Relaxed crystal structures

Th3RuTe2 (C2/m), relaxed in r2SCAN+rVV10:
{"group": "C2/m", "cell": {"a": 7.546, "b": 12.846, "c": 7.917, "beta": 108.59}, "sites": [["Th", "4i", 0.3001, 0, 0.7946], ["Th", "8j", 0.2483, 0.3138, 0.7897], ["Ru", "4g", 0, 0.3335, 0], ["Te", "2a", 0, 0, 0], ["Te", "2d", 0, 0.5, 0.5], ["Te", "4h", 0, 0.1536, 0.5]]}

Th3RuTe2 (P4/mmm), relaxed in r2SCAN+rVV10:
{"group": "P4/mmm", "cell": {"a": 3.639, "c": 12.007}, "sites": [["Ru", "1c", 0.5, 0.5, 0], ["Th", "2g", 0, 0, 0.1457], ["Te", "2h", 0.5, 0.5, 0.3341], ["Th", "1b", 0, 0, 0.5]]}
